Relaxed point defects in Ga3AlN4 (Pm)

Each is one defect in a periodic cell, named by the atoms that it adds and removes. Nearby atoms may have rearranged, and its site needn't be the most stable one. Unless it was free, the lattice is the bulk crystal's, which may come from another functional.

Ru in place of one Ga atom (Al8Ga23N32Ru, charge -3, atomic moments summing to 1.8 μB), loosely relaxed in r2SCAN:
64
Lattice="-5.1353 6.3268 -5.4771 -5.1353 -6.3268 -5.4771 -5.1427 6.3268 5.4768" pbc="T T T"
Ga -10.292 1.558 -8.3
N -8.326 -1.607 -8.243
N -8.326 1.607 -8.241
Ga -7.724 0 -7.334
N -10.898 3.161 -7.305
Ga -7.713 3.185 -7.304
Ga -5.134 -3.271 -5.469
N -8.304 0 -5.452
Ga -5.143 0 -5.484
Ga -10.275 3.138 -5.478
N -8.328 3.167 -5.46
Ga -5.134 3.272 -5.469
N -12.832 6.328 -5.373
N -8.439 6.327 -5.434
Al -7.694 -1.604 -4.614
N -5.811 -1.591 -4.622
N -10.959 1.575 -4.576
Al -7.695 1.603 -4.614
N -5.811 1.591 -4.622
Al -12.849 4.709 -4.559
Al -7.759 4.77 -4.579
N -5.939 -4.678 -4.522
N -10.924 4.661 -4.526
N -5.939 4.679 -4.523
N -8.322 -1.63 -2.861
N -8.323 1.629 -2.861
Ga -5.17 -1.589 -2.785
N -3.222 -1.588 -2.8
Ga -5.169 1.589 -2.785
N -3.221 1.588 -2.8
N -8.343 4.758 -2.765
Ga -5.157 4.769 -2.824
N -8.343 7.894 -2.765
Ga -10.281 1.539 -2.704
Ga -10.277 4.723 -2.734
Ga -10.277 7.93 -2.734
N -5.787 0 -1.907
Ga -7.827 0 -1.837
Ga -2.624 0 -1.797
Ga -2.577 3.142 -1.828
N -10.908 3.152 -1.823
Ga -7.708 3.163 -1.839
N -5.763 3.166 -1.829
N -10.913 6.327 -1.842
Ga -7.7 6.326 -1.825
N -5.754 6.327 -1.816
N -10.908 9.501 -1.823
Ga -7.708 9.489 -1.839
Ru -9.718 0.001 -0.084
Ga -5.346 0 0
N -8.3 3.206 0.035
Ga -5.14 3.19 -0.002
N -3.193 3.159 0.016
N -8.317 6.327 0.041
Ga -5.139 6.327 0.015
N -8.3 9.448 0.034
Al -7.712 1.619 0.919
Al -2.623 1.557 0.898
Al -7.709 4.761 0.914
N -5.824 4.753 0.901
Al -7.709 7.894 0.914
N -5.788 1.667 0.952
Ga -5.145 4.788 2.773
N -5.897 6.327 3.543

Ru in place of one Ga atom (Al8Ga23N32Ru, charge -2, atomic moments summing to 2.5 μB), loosely relaxed in r2SCAN:
64
Lattice="-5.1353 6.3268 -5.4771 -5.1353 -6.3268 -5.4771 -5.1427 6.3268 5.4768" pbc="T T T"
N -8.397 -1.689 -8.368
N -8.397 1.689 -8.366
Ga -10.279 1.575 -8.25
Ga -7.717 -3.104 -7.32
Ga -7.717 3.107 -7.32
N -10.901 3.166 -7.307
Ru -7.516 -0.001 -7.165
Ga -5.151 0.001 -5.484
Ga -10.281 3.156 -5.484
N -13.446 6.327 -5.467
Ga -10.287 6.328 -5.475
N -8.322 3.168 -5.444
N -8.32 6.327 -5.447
N -8.455 0.002 -5.185
N -5.833 -4.748 -4.613
Al -7.728 -1.57 -4.591
N -5.822 -1.586 -4.563
N -10.991 1.605 -4.569
Al -7.728 1.572 -4.589
N -5.822 1.587 -4.563
Al -12.865 4.742 -4.584
N -10.967 4.74 -4.595
Al -7.71 4.741 -4.601
N -5.833 4.749 -4.613
N -8.323 -1.602 -2.773
Ga -5.128 -1.59 -2.754
N -3.184 -1.571 -2.778
Ga -10.272 1.585 -2.77
N -8.323 1.604 -2.772
Ga -5.128 1.591 -2.754
N -3.185 1.572 -2.778
Ga -10.252 4.728 -2.783
N -8.283 4.725 -2.823
Ga -5.143 4.753 -2.774
Ga -10.252 7.928 -2.784
N -8.283 7.93 -2.824
Ga -7.717 0.001 -1.856
N -10.543 6.328 -1.872
N -5.761 0.001 -1.837
Ga -2.569 0.001 -1.837
N -10.898 3.162 -1.845
Ga -7.703 3.171 -1.837
N -5.765 3.163 -1.831
Ga -7.76 6.327 -1.837
N -5.793 6.328 -1.835
N -10.898 9.494 -1.846
Ga -7.703 9.484 -1.837
Ga -10.271 0.001 -0.014
Ga -10.283 3.172 -0.011
N -8.324 3.181 0.01
Ga -5.146 3.173 -0.007
N -3.187 3.16 0.033
Ga -5.182 6.328 0.011
Ga -10.284 9.483 -0.011
N -8.324 9.474 0.009
N -8.297 6.328 0.061
Al -7.73 1.586 0.894
N -5.832 1.589 0.882
Al -2.574 1.587 0.876
Al -7.732 4.74 0.912
N -5.856 4.724 0.908
Al -7.732 7.915 0.913
Ga -5.137 4.744 2.707
N -5.759 6.328 3.63

Ru in place of one Ga atom (Al8Ga23N32Ru, atomic moments summing to 0.8 μB), loosely relaxed in r2SCAN:
64
Lattice="-5.1353 6.3268 -5.4771 -5.1353 -6.3268 -5.4771 -5.1427 6.3268 5.4768" pbc="T T T"
N -8.329 -1.642 -8.369
N -8.329 1.646 -8.369
Ga -10.271 1.606 -8.275
Ga -7.689 -3.165 -7.323
Ru -7.866 0.002 -7.254
N -10.889 3.164 -7.317
Ga -7.689 3.168 -7.323
Ga -5.146 0.001 -5.481
Ga -10.262 3.155 -5.486
N -8.299 3.156 -5.453
N -13.441 6.328 -5.471
N -8.303 6.328 -5.463
Ga -10.271 0.002 -5.431
N -8.319 0.002 -5.255
N -5.829 -4.745 -4.605
N -5.802 -1.588 -4.573
N -10.964 1.593 -4.576
N -5.801 1.591 -4.574
Al -12.825 4.745 -4.637
N -10.94 4.745 -4.603
N -5.828 4.748 -4.606
Al -7.716 4.751 -4.596
Al -7.685 -1.605 -4.537
Al -7.684 1.608 -4.537
N -8.317 -1.603 -2.769
Ga -5.123 -1.58 -2.76
N -3.176 -1.575 -2.798
Ga -10.266 1.591 -2.764
N -8.317 1.606 -2.769
Ga -5.123 1.583 -2.76
N -3.176 1.578 -2.797
Ga -5.136 4.724 -2.798
Ga -10.293 4.758 -2.77
N -8.318 4.769 -2.801
Ga -10.293 7.898 -2.77
N -8.318 7.887 -2.801
Ga -7.705 0.002 -1.853
N -5.754 0.001 -1.846
Ga -2.553 0.002 -1.842
N -10.888 3.17 -1.842
Ga -7.706 3.188 -1.838
N -5.753 3.166 -1.841
N -10.936 6.328 -1.828
Ga -7.671 6.328 -1.838
N -5.677 6.329 -1.834
N -10.888 9.488 -1.842
Ga -7.706 9.468 -1.838
Ga -10.269 0.002 -0.016
Ga -5.126 0.002 -0.018
Ga -10.267 3.166 -0.011
N -8.307 3.178 0.014
Ga -5.127 3.174 -0.01
N -3.164 3.174 0.025
N -8.304 6.328 0.014
Ga -10.267 9.49 -0.012
N -8.307 9.478 0.014
Al -7.69 1.586 0.84
N -5.805 1.585 0.874
Al -2.581 1.579 0.881
Al -7.717 4.746 0.892
N -5.829 4.737 0.901
Al -7.716 7.911 0.892
Ga -5.13 4.739 2.713
N -5.748 6.329 3.628

Ru in place of one Ga atom (Al8Ga23N32Ru, charge +2, atomic moments summing to 0.9 μB), loosely relaxed in r2SCAN:
64
Lattice="-5.1353 6.3268 -5.4771 -5.1353 -6.3268 -5.4771 -5.1427 6.3268 5.4768" pbc="T T T"
N -8.297 -1.573 -8.281
N -8.382 1.593 -8.276
Ru -10.354 1.592 -8.208
Ga -7.695 -3.162 -7.317
Ga -7.689 -0.024 -7.294
N -10.87 3.199 -7.337
Ga -7.692 3.21 -7.294
N -13.436 6.334 -5.457
N -8.302 6.337 -5.455
Ga -10.24 0.007 -5.421
N -8.297 0.011 -5.45
Ga -10.241 3.177 -5.423
N -8.299 3.175 -5.45
N -5.817 -4.731 -4.58
Al -7.701 -1.578 -4.586
N -5.809 -1.569 -4.596
N -10.951 1.592 -4.595
Al -7.692 1.593 -4.581
N -5.807 1.594 -4.585
Al -12.835 4.756 -4.591
N -10.947 4.752 -4.595
Al -7.702 4.764 -4.586
N -5.81 4.757 -4.596
N -8.315 -1.565 -2.802
N -3.163 -1.566 -2.804
Ga -5.095 -1.502 -2.808
Ga -10.259 1.594 -2.766
N -8.314 1.594 -2.804
Ga -5.119 1.593 -2.772
N -3.173 1.594 -2.803
Ga -5.093 4.688 -2.809
Ga -10.27 4.755 -2.771
N -8.313 4.752 -2.802
Ga -10.261 7.92 -2.775
N -8.284 7.919 -2.794
Ga -7.7 0.019 -1.85
N -10.89 6.349 -1.854
N -5.729 6.314 -1.858
N -10.892 9.491 -1.855
N -5.75 0.014 -1.838
Ga -2.561 0.023 -1.84
N -10.889 3.17 -1.843
Ga -7.698 3.168 -1.849
N -5.749 3.174 -1.838
Ga -7.767 6.319 -1.829
Ga -7.769 9.52 -1.829
Ga -10.241 -0.03 -0.04
Ga -5.132 0.014 -0.007
Ga -10.239 3.218 -0.04
N -8.298 3.178 0.02
Ga -5.131 3.172 -0.007
N -3.166 3.175 0.023
N -8.303 6.337 0.027
Ga -10.273 6.351 -0.013
Ga -10.273 9.49 -0.014
N -8.304 9.503 0.027
Al -7.714 1.592 0.854
N -5.823 1.593 0.902
Al -2.618 1.592 0.876
Al -7.7 4.757 0.887
N -5.812 4.759 0.883
Al -7.709 7.92 0.893
Ga -5.137 4.759 2.707
N -5.755 6.345 3.635

Ru in place of one Ga atom (Al8Ga23N32Ru, charge +3, atomic moments summing to 1.8 μB), relaxed in HSE06:
64
Lattice="-5.1353 6.3268 -5.4771 -5.1353 -6.3268 -5.4771 -5.1427 6.3268 5.4768" pbc="T T T"
N -8.289 -1.527 -8.228
N -8.29 1.528 -8.228
Ga -10.372 1.594 -8.244
Ru -7.752 0.001 -7.32
N -10.891 3.169 -7.313
Ga -7.669 3.248 -7.264
N -8.284 0.001 -5.52
Ga -10.273 3.16 -5.486
N -13.454 6.328 -5.456
N -8.306 6.327 -5.456
Ga -5.12 0.001 -5.396
N -8.312 3.173 -5.448
Al -12.82 4.756 -4.658
N -5.811 -4.744 -4.583
N -5.809 -1.585 -4.584
N -10.948 1.587 -4.581
N -5.809 1.587 -4.583
N -10.949 4.749 -4.585
N -5.81 4.746 -4.582
Al -7.714 4.764 -4.579
Al -7.681 -1.65 -4.549
Al -7.68 1.652 -4.549
N -8.324 -1.575 -2.8
Ga -5.136 -1.575 -2.751
N -3.187 -1.59 -2.797
Ga -10.272 1.565 -2.764
N -8.324 1.576 -2.8
Ga -5.136 1.577 -2.751
N -3.187 1.591 -2.797
Ga -10.26 4.672 -2.807
Ga -5.237 4.735 -2.767
N -8.333 4.755 -2.779
N -8.334 7.9 -2.779
Ga -10.261 7.983 -2.806
Ga -7.699 0.001 -1.849
N -5.755 0.001 -1.836
Ga -2.566 0.001 -1.837
Ga -2.534 3.081 -1.787
N -10.891 3.16 -1.833
Ga -7.714 3.157 -1.833
N -5.755 3.16 -1.836
N -11.039 6.327 -1.844
Ga -7.726 6.328 -1.832
N -5.751 6.328 -1.838
N -10.891 9.495 -1.833
Ga -7.714 9.498 -1.833
Ga -5.122 0.001 -0.016
Ga -10.266 3.159 0
N -8.312 3.153 0.035
Ga -5.138 3.168 -0.009
N -3.176 3.156 0.029
N -8.323 6.328 0.018
Ga -5.24 6.328 0.006
Ga -10.266 9.496 0.001
N -8.311 9.502 0.035
Al -7.685 1.573 0.82
N -5.814 1.579 0.892
Al -2.579 1.564 0.898
Al -7.714 4.736 0.896
N -5.813 4.741 0.896
Al -7.714 7.92 0.896
Ga -5.136 4.763 2.714
N -5.764 6.328 3.641
Ga -5.148 6.327 5.465

Ru in place of one Ga atom (Al8Ga23N32Ru, charge +2, atomic moments summing to 0.9 μB), relaxed in HSE06:
64
Lattice="-5.1353 6.3268 -5.4771 -5.1353 -6.3268 -5.4771 -5.1427 6.3268 5.4768" pbc="T T T"
N -8.276 -1.571 -8.242
Ga -10.331 1.609 -8.242
N -8.301 1.589 -8.225
Ru -7.786 -0.002 -7.344
Ga -12.843 3.178 -7.31
N -10.886 3.178 -7.306
Ga -7.661 3.239 -7.27
N -8.306 0.024 -5.484
Ga -10.264 3.168 -5.478
Ga -5.135 0.006 -5.442
N -8.3 3.181 -5.439
N -13.445 6.34 -5.443
N -8.3 6.338 -5.447
N -5.809 -4.734 -4.577
Al -7.682 -1.61 -4.555
N -5.805 -1.574 -4.574
N -10.946 1.596 -4.574
Al -7.674 1.638 -4.553
N -5.797 1.595 -4.576
Al -12.815 4.759 -4.642
N -10.94 4.757 -4.58
Al -7.708 4.769 -4.571
N -5.804 4.755 -4.577
N -8.316 -1.564 -2.793
N -3.179 -1.575 -2.787
Ga -10.264 1.581 -2.758
N -8.314 1.588 -2.791
Ga -5.128 1.586 -2.751
N -3.177 1.595 -2.789
Ga -10.264 4.718 -2.783
Ga -5.203 4.74 -2.763
N -8.322 4.767 -2.773
Ga -10.27 7.947 -2.782
N -8.325 7.907 -2.773
Ga -5.131 -1.566 -2.75
Ga -7.694 0.012 -1.839
N -5.749 0.011 -1.83
Ga -2.556 0.009 -1.829
Ga -2.529 3.102 -1.787
N -10.879 3.171 -1.828
Ga -7.707 3.17 -1.827
N -5.748 3.169 -1.829
N -10.992 6.337 -1.833
Ga -7.703 6.339 -1.823
N -5.724 6.336 -1.833
N -10.876 9.502 -1.828
Ga -10.275 0.012 -0.002
Ga -5.121 0.013 -0.006
Ga -10.266 3.172 0.006
N -8.308 3.167 0.041
Ga -5.133 3.179 0.002
N -3.169 3.17 0.039
N -8.317 6.337 0.023
Ga -5.191 6.336 0.02
Ga -10.261 9.502 0.004
N -8.304 9.507 0.037
Al -7.687 1.591 0.85
N -5.811 1.592 0.898
Al -2.575 1.58 0.908
Al -7.711 4.753 0.903
N -5.814 4.752 0.904
Al -7.709 7.922 0.901
Ga -5.13 4.764 2.72
N -5.752 6.337 3.647

Ru in place of one Ga atom (Al8Ga23N32Ru, charge +1), loosely relaxed in HSE06:
64
Lattice="-5.1353 6.3268 -5.4771 -5.1353 -6.3268 -5.4771 -5.1427 6.3268 5.4768" pbc="T T T"
N -8.32 -1.587 -8.266
N -8.321 1.607 -8.264
Ga -10.304 1.614 -8.243
Ru -7.802 0.009 -7.311
N -10.899 3.178 -7.302
Ga -7.684 3.207 -7.288
Ga -5.135 -6.317 -5.475
Ga -5.139 0.009 -5.467
Ga -10.272 3.17 -5.474
N -8.313 0.011 -5.427
N -8.307 3.172 -5.441
N -13.445 6.337 -5.438
N -8.307 6.336 -5.446
N -5.818 -4.735 -4.578
Al -7.691 -1.598 -4.554
N -5.807 -1.573 -4.572
N -10.957 1.596 -4.568
Al -7.691 1.619 -4.553
N -5.806 1.592 -4.571
Al -12.827 4.752 -4.608
N -10.944 4.755 -4.575
Al -7.715 4.762 -4.573
N -5.818 4.754 -4.578
N -8.322 -1.572 -2.785
N -3.184 -1.574 -2.782
Ga -10.271 1.588 -2.752
N -8.321 1.59 -2.784
N -3.183 1.593 -2.783
Ga -10.276 4.749 -2.759
Ga -5.168 4.733 -2.766
N -8.319 4.764 -2.777
Ga -10.277 7.923 -2.758
N -8.32 7.91 -2.778
Ga -5.135 -1.569 -2.749
Ga -5.135 1.587 -2.748
Ga -7.708 0.008 -1.831
N -5.76 0.009 -1.828
Ga -2.566 0.009 -1.829
Ga -2.548 3.139 -1.812
N -10.889 3.173 -1.828
Ga -7.715 3.173 -1.826
N -5.763 3.168 -1.826
N -10.953 6.336 -1.833
Ga -7.7 6.337 -1.827
N -5.716 6.336 -1.829
N -10.89 9.499 -1.828
Ga -7.716 9.5 -1.825
Ga -5.129 0.01 -0.001
Ga -10.272 3.172 0.004
N -8.312 3.169 0.038
Ga -5.135 3.175 0.003
N -3.17 3.174 0.036
N -8.311 6.336 0.027
Ga -5.169 6.336 0.03
Ga -10.272 9.5 0.004
N -8.313 9.503 0.039
Al -7.692 1.594 0.871
N -5.81 1.591 0.902
Al -2.58 1.584 0.904
N -5.822 4.749 0.908
Al -7.718 4.751 0.906
Al -7.718 7.921 0.905
Ga -5.136 4.757 2.725
N -5.76 6.336 3.648

Ru in place of one Ga atom (Al8Ga23N32Ru, atomic moments summing to 0.8 μB), loosely relaxed in HSE06:
64
Lattice="-5.1353 6.3268 -5.4771 -5.1353 -6.3268 -5.4771 -5.1427 6.3268 5.4768" pbc="T T T"
N -8.327 -1.624 -8.35
N -8.328 1.628 -8.351
Ga -10.269 1.603 -8.272
Ga -7.692 -3.157 -7.325
Ru -7.849 0.002 -7.266
N -10.891 3.161 -7.319
Ga -7.692 3.16 -7.326
Ga -5.143 0.002 -5.486
Ga -10.265 3.158 -5.489
N -8.301 3.158 -5.457
N -13.441 6.328 -5.474
N -8.306 6.328 -5.466
Ga -10.27 0.002 -5.432
N -8.32 0.001 -5.283
N -5.822 -4.746 -4.603
N -5.798 -1.587 -4.576
N -10.96 1.594 -4.576
N -5.798 1.59 -4.576
Al -12.829 4.748 -4.622
N -10.937 4.746 -4.596
N -5.822 4.748 -4.603
Al -7.714 4.752 -4.594
Al -7.688 -1.599 -4.548
Al -7.688 1.602 -4.547
N -8.315 -1.603 -2.775
Ga -5.126 -1.581 -2.76
N -3.176 -1.58 -2.792
Ga -10.264 1.59 -2.764
N -8.315 1.606 -2.774
Ga -5.125 1.584 -2.76
N -3.176 1.583 -2.792
Ga -5.133 4.727 -2.795
Ga -10.29 4.765 -2.764
N -8.315 4.765 -2.798
Ga -10.29 7.892 -2.764
N -8.315 7.892 -2.798
Ga -7.709 0.001 -1.856
N -5.757 0.002 -1.848
Ga -2.559 0.002 -1.846
N -10.89 3.172 -1.845
Ga -7.707 3.183 -1.837
N -5.755 3.168 -1.842
N -10.941 6.328 -1.826
Ga -7.68 6.329 -1.838
N -5.682 6.328 -1.832
N -10.891 9.485 -1.845
Ga -7.708 9.473 -1.837
Ga -10.27 0.001 -0.018
Ga -5.13 0.002 -0.019
Ga -10.268 3.165 -0.014
N -8.307 3.172 0.013
Ga -5.129 3.171 -0.012
N -3.165 3.171 0.02
N -8.301 6.328 0.017
Ga -10.268 9.491 -0.014
N -8.307 9.485 0.013
Al -7.694 1.582 0.855
N -5.802 1.583 0.881
Al -2.579 1.578 0.883
Al -7.717 4.742 0.895
N -5.824 4.736 0.901
Al -7.717 7.915 0.895
Ga -5.129 4.739 2.713
N -5.753 6.328 3.627

Ru in place of one Ga atom (Al8Ga23N32Ru, charge -1, atomic moments summing to 1.7 μB), loosely relaxed in HSE06:
64
Lattice="-5.1353 6.3268 -5.4771 -5.1353 -6.3268 -5.4771 -5.1427 6.3268 5.4768" pbc="T T T"
N -8.355 -1.737 -8.38
N -8.354 1.737 -8.378
Ga -10.25 1.609 -8.265
Ga -7.701 -3.157 -7.321
Ru -7.834 -0.003 -7.258
N -10.9 3.166 -7.311
Ga -7.701 3.159 -7.321
Ga -5.152 0.001 -5.491
Ga -10.272 3.159 -5.483
N -13.444 6.328 -5.466
N -8.314 6.327 -5.456
Ga -10.267 0.001 -5.431
N -8.311 3.169 -5.446
N -8.356 0.002 -5.22
N -5.83 -4.748 -4.6
Al -7.705 -1.587 -4.564
N -5.806 -1.588 -4.571
N -10.973 1.596 -4.571
Al -7.704 1.591 -4.563
N -5.805 1.589 -4.571
Al -12.845 4.733 -4.605
N -10.947 4.745 -4.59
N -5.83 4.749 -4.6
Al -7.719 4.751 -4.587
N -8.316 -1.611 -2.769
Ga -5.127 -1.582 -2.756
N -3.181 -1.559 -2.781
Ga -10.264 1.59 -2.763
N -8.316 1.613 -2.769
Ga -5.126 1.583 -2.756
N -3.181 1.56 -2.781
Ga -5.115 4.719 -2.788
Ga -10.298 4.765 -2.754
N -8.316 4.764 -2.797
Ga -10.298 7.889 -2.753
N -8.317 7.891 -2.798
Ga -7.718 0.001 -1.856
N -5.765 0.001 -1.841
Ga -2.561 0.001 -1.837
N -10.892 3.164 -1.839
Ga -7.711 3.186 -1.837
N -5.765 3.163 -1.833
N -10.899 6.327 -1.827
Ga -7.685 6.328 -1.832
N -5.69 6.327 -1.832
N -10.892 9.491 -1.839
Ga -7.711 9.469 -1.839
Ga -10.271 0.001 -0.009
Ga -5.143 0.001 -0.009
Ga -10.273 3.165 -0.009
N -8.313 3.182 0.002
Ga -5.137 3.17 -0.005
N -3.175 3.16 0.031
N -8.302 6.328 0.025
Ga -10.273 9.49 -0.009
N -8.313 9.473 0.001
Al -7.71 1.596 0.873
N -5.812 1.583 0.887
Al -2.584 1.577 0.89
Al -7.728 4.742 0.906
N -5.837 4.733 0.906
Al -7.728 7.914 0.905
Ga -5.129 4.738 2.714
N -5.751 6.328 3.632

Ru in place of one Ga atom (Al8Ga23N32Ru, charge -2, atomic moments summing to 2.5 μB), loosely relaxed in HSE06:
64
Lattice="-5.1353 6.3268 -5.4771 -5.1353 -6.3268 -5.4771 -5.1427 6.3268 5.4768" pbc="T T T"
N -8.402 -1.722 -8.374
N -8.401 1.723 -8.373
Ga -10.273 1.577 -8.246
Ga -7.716 -3.117 -7.324
Ga -7.716 3.119 -7.324
N -10.901 3.167 -7.307
Ru -7.574 0 -7.212
Ga -5.144 0.001 -5.48
Ga -10.28 3.16 -5.484
N -13.451 6.328 -5.469
N -8.321 6.327 -5.452
N -8.32 3.168 -5.449
N -8.434 0.001 -5.191
N -5.829 -4.75 -4.609
Al -7.728 -1.57 -4.584
N -5.817 -1.588 -4.566
N -10.981 1.603 -4.573
Al -7.728 1.572 -4.583
N -5.818 1.589 -4.566
Al -12.867 4.74 -4.58
N -10.961 4.743 -4.592
Al -7.711 4.742 -4.595
N -5.829 4.751 -4.609
N -8.32 -1.605 -2.766
Ga -5.128 -1.589 -2.755
N -3.183 -1.566 -2.773
Ga -10.269 1.587 -2.772
N -8.32 1.607 -2.766
Ga -5.128 1.59 -2.754
N -3.183 1.567 -2.773
Ga -10.262 4.738 -2.774
N -8.29 4.724 -2.82
Ga -5.137 4.752 -2.769
Ga -10.262 7.918 -2.774
N -8.29 7.931 -2.82
Ga -7.718 0.001 -1.855
N -10.565 6.328 -1.854
N -5.763 0.001 -1.84
Ga -2.568 0.001 -1.838
N -10.899 3.161 -1.843
Ga -7.703 3.174 -1.837
N -5.766 3.161 -1.83
Ga -7.768 6.328 -1.837
N -5.795 6.328 -1.836
N -10.899 9.494 -1.843
Ga -7.703 9.481 -1.837
Ga -10.275 0.001 -0.013
Ga -5.154 0.001 -0.001
Ga -10.281 3.167 -0.009
N -8.322 3.183 0.003
Ga -5.145 3.168 -0.007
N -3.185 3.16 0.028
Ga -5.163 6.328 0.006
Ga -10.281 9.488 -0.009
N -8.322 9.471 0.003
N -8.29 6.327 0.062
Al -7.731 1.589 0.898
N -5.826 1.585 0.885
Al -2.575 1.587 0.882
Al -7.728 4.74 0.913
N -5.845 4.725 0.904
Al -7.728 7.915 0.913
Ga -5.134 4.742 2.705
N -5.756 6.328 3.627

Ru in place of one Ga atom (Al8Ga23N32Ru, charge -3, atomic moments summing to 1.8 μB), loosely relaxed in HSE06:
64
Lattice="-5.1353 6.3268 -5.4771 -5.1353 -6.3268 -5.4771 -5.1427 6.3268 5.4768" pbc="T T T"
N -8.585 -1.958 -8.576
N -8.347 1.684 -8.287
Ga -10.229 1.569 -8.212
Ru -7.76 -0.499 -7.515
Ga -7.702 3.143 -7.304
Ga -12.827 3.161 -7.35
N -10.886 3.171 -7.309
Ga -7.663 -3.053 -7.236
Ga -10.227 0.015 -5.482
Ga -10.263 3.157 -5.478
Ga -5.139 6.329 -5.473
Ga -5.114 -3.164 -5.448
Ga -5.131 0.031 -5.433
N -8.309 3.173 -5.436
N -8.319 6.335 -5.438
N -8.345 0.061 -5.28
Al -7.705 -1.544 -4.669
N -5.817 -4.752 -4.564
N -5.797 -1.578 -4.552
N -10.962 1.601 -4.565
Al -7.697 1.599 -4.566
N -10.937 4.739 -4.618
Al -12.835 4.757 -4.631
Al -7.765 4.753 -4.557
N -5.888 4.769 -4.605
N -5.792 1.63 -4.529
N -8.294 -1.584 -2.809
N -3.171 -1.558 -2.759
Ga -10.249 1.578 -2.764
N -8.306 1.607 -2.772
N -8.37 4.753 -2.775
N -8.313 7.913 -2.795
Ga -5.12 -1.575 -2.743
Ga -5.097 1.64 -2.721
N -3.152 1.589 -2.737
Ga -10.468 4.806 -2.696
Ga -5.235 4.763 -2.746
Ga -10.279 7.926 -2.732
Ga -7.699 0.011 -1.87
N -5.746 0.022 -1.832
Ga -2.557 0.016 -1.821
N -10.834 3.106 -1.798
Ga -7.761 3.187 -1.808
N -5.818 3.17 -1.786
Ga -7.792 6.333 -1.8
N -10.726 6.419 -1.751
N -5.835 6.353 -1.807
N -10.888 9.526 -1.825
N -8.32 0.017 -0.017
Ga -5.143 0.012 0.011
Ga -5.149 3.168 0.022
Ga -10.258 9.524 0.016
N -8.296 9.474 -0.049
N -3.204 3.122 0.105
N -8.301 3.172 0.062
N -8.296 6.339 0.101
N -5.825 1.582 0.915
Al -2.574 1.571 0.922
Al -7.707 4.752 0.934
N -5.819 4.754 0.913
Al -7.715 7.946 0.934
Al -7.716 1.553 0.959
Ga -5.106 4.754 2.712
N -5.747 6.325 3.64

Sn in place of one Ga atom (Al8Ga23N32Sn, charge +1), loosely relaxed in r2SCAN:
64
Lattice="-5.1353 6.3268 -5.4771 -5.1353 -6.3268 -5.4771 -5.1427 6.3268 5.4768" pbc="T T T"
N -8.319 -1.582 -8.271
N -8.319 1.582 -8.271
Ga -10.265 1.604 -8.188
Ga -7.707 0 -7.307
N -10.902 3.18 -7.303
Ga -7.707 3.167 -7.308
Ga -10.272 3.167 -5.481
Ga -10.262 6.327 -5.474
N -8.317 0 -5.447
N -8.315 3.155 -5.448
N -13.361 6.327 -5.445
N -8.279 6.326 -5.443
Al -7.715 -1.576 -4.585
N -5.827 -1.567 -4.575
N -10.965 1.587 -4.6
Al -7.715 1.576 -4.585
N -5.827 1.567 -4.575
Al -12.81 4.718 -4.56
N -10.934 4.746 -4.571
Al -7.754 4.722 -4.564
N -5.852 -4.662 -4.531
N -5.852 4.662 -4.531
N -8.325 -1.579 -2.794
Ga -5.136 -1.583 -2.766
N -3.189 -1.59 -2.801
Ga -10.271 1.615 -2.806
N -8.325 1.58 -2.794
Ga -5.136 1.584 -2.766
N -3.189 1.591 -2.801
N -8.329 4.742 -2.78
N -8.329 7.911 -2.78
Ga -5.13 4.723 -2.711
Ga -10.275 4.752 -2.747
Ga -10.275 7.902 -2.748
Ga -7.669 0 -1.875
Ga -2.621 0 -1.863
N -5.736 0 -1.833
N -5.766 3.147 -1.826
N -10.898 3.16 -1.831
Ga -7.713 3.16 -1.832
Ga -2.572 3.16 -1.831
N -10.903 6.327 -1.828
Ga -7.713 6.327 -1.832
N -5.76 6.327 -1.842
N -10.898 9.494 -1.831
Ga -7.713 9.494 -1.831
Sn -0.013 0 -0.005
Ga -10.271 3.216 -0.006
N -8.314 3.158 0.035
Ga -5.137 3.16 -0.004
N -3.18 3.172 0.03
Ga -10.277 6.327 0
N -8.315 6.327 0.031
Ga -5.141 6.327 -0.005
Ga -10.271 9.437 -0.006
N -8.314 9.496 0.035
Al -7.676 1.61 0.917
N -5.8 1.581 0.906
Al -2.619 1.605 0.913
Al -7.718 4.748 0.892
N -5.83 4.741 0.877
Al -7.718 7.906 0.892
Ga -5.136 4.712 2.671
N -5.797 6.327 3.539

Sn in place of one Ga atom (Al8Ga23N32Sn, charge -1), loosely relaxed in r2SCAN:
64
Lattice="-5.1353 6.3268 -5.4771 -5.1353 -6.3268 -5.4771 -5.1427 6.3268 5.4768" pbc="T T T"
N -8.462 -1.68 -8.358
N -8.462 1.679 -8.358
Ga -10.384 1.582 -8.258
Sn -7.601 0.001 -7.311
Ga -12.829 3.188 -7.318
N -10.898 3.191 -7.304
Ga -7.727 3.151 -7.339
N -8.312 3.141 -5.476
Ga -10.272 3.169 -5.485
N -13.447 6.326 -5.456
Ga -10.293 6.326 -5.475
N -8.326 6.326 -5.455
N -8.465 -0.001 -5.304
N -5.823 -4.743 -4.645
Al -7.743 -1.575 -4.561
N -5.84 -1.567 -4.584
N -10.966 1.62 -4.569
Al -7.743 1.573 -4.562
N -5.84 1.565 -4.583
Al -12.881 4.726 -4.602
N -10.979 4.746 -4.576
Al -7.694 4.723 -4.638
N -5.823 4.742 -4.644
N -8.222 4.628 -2.885
N -8.221 8.025 -2.884
N -8.333 -1.571 -2.773
Ga -5.136 -1.58 -2.767
N -3.191 -1.583 -2.782
Ga -10.278 1.585 -2.765
N -8.333 1.57 -2.774
Ga -5.137 1.578 -2.767
N -3.192 1.582 -2.781
Ga -10.179 4.715 -2.795
Ga -5.249 4.743 -2.781
Ga -10.179 7.939 -2.796
N -10.911 3.181 -1.858
Ga -2.592 3.174 -1.862
Ga -7.92 6.326 -1.852
N -10.911 9.472 -1.858
Ga -7.711 0 -1.839
N -5.762 -0.001 -1.838
Ga -2.582 -0.001 -1.845
Ga -7.694 3.138 -1.841
N -5.763 3.135 -1.827
N -9.975 6.328 -1.839
N -5.859 6.327 -1.847
Ga -10.272 -0.001 -0.028
Ga -10.289 3.185 -0.024
N -8.328 3.183 0.01
Ga -5.137 3.157 -0.008
N -3.177 3.184 0.001
Ga -10.189 6.326 0.031
Ga -5.253 6.326 -0.004
Ga -10.289 9.467 -0.024
N -8.328 9.47 0.011
N -8.218 6.327 0.162
Al -2.559 1.602 0.84
Al -7.745 1.6 0.874
N -5.843 1.58 0.9
Al -7.703 4.73 0.921
N -5.832 4.705 0.908
Al -7.703 7.923 0.922
Ga -5.143 4.741 2.711
N -5.774 6.326 3.622
